Tetragonal K2HgTiSe4 from first principles

K2HgTiSe4 was built from K2HgGeSe4 (I-42m; itself a constructed crystal) by replacing Ge by Ti.

We optimised the atoms and lattice with plane-wave HSE06 in VASP, keeping the symmetry. For comparison we relaxed it with r2SCAN (VASP) and the machine-learned potential MACE-MPA-0+D3(BJ).

Computing times, on virtual CPUs of a shared AMD EPYC server
Method | k-points | One run
HSE06 (VASP) | 2×2×2 | 10 min on 1 CPU
r2SCAN (VASP) | 5×5×5 | 2.6 min on 1 CPU
TPSS (VASP) | 5×5×5 | 14 min on 2 CPUs
HSE12 (VASP) | 3×3×3 | 6.3 min on 8 CPUs
MACE-MPA-0+D3(BJ) | n/a | under 1 s on 1 CPU
One run is the wall time to compute the 8-atom cell from scratch, at fixed geometry with those k-points, plus any analysis of its bands, orbitals and charges, which differs between methods. Semilocal runs correct the energies, forces and stresses of HSE06 (VASP) and HSE12 (VASP) for a coarse k-mesh, and a single run's time leaves them out.

Spin-orbit coupling is left out of the properties listed below, though the crystal holds Hg. The HSE06 k-mesh is coarse, which can put its gap about 0.1 eV off.

{"space_group": "I-42m (No. 121)", "abc_angstrom": [8.233, 8.233, 6.625], "angles": [90, 90, 90], "sites": [["K", "4c", 0, 0.5, 0], ["Ti", "2b", 0, 0, 0.5], ["Se", "8i", 0.3337, 0.3337, 0.2162], ["Hg", "2a", 0, 0, 0]]}

At 0 K, PBEsol in the program VASP finds no imaginary vibration at the zone centre.

Property | Method and value
Band gap (eV) | HSE06 gives 2.51, r2SCAN gives 1.81
Formation energy (eV/atom) | HSE06 gives −1.081, r2SCAN gives −1.129, MACE-MPA-0+D3(BJ) gives −0.968
Volume per atom (Å³) | HSE06 gives 28.07, r2SCAN gives 27.77, MACE-MPA-0+D3(BJ) gives 26.83
Bulk modulus (GPa) | HSE06 gives 23, r2SCAN gives 25, MACE-MPA-0+D3(BJ) gives 25
Harmonic-mean electron mass (m_e) | r2SCAN gives 2.742
Harmonic-mean hole mass (m_e) | r2SCAN gives 1.22

In HSE06 the gap is indirect. HLE16 in the program VASP disagrees on the harmonic-mean hole mass, giving 2.04 m_e. The hybrid HSE12 in the program VASP disagrees on the harmonic-mean electron mass, giving 3.739 m_e.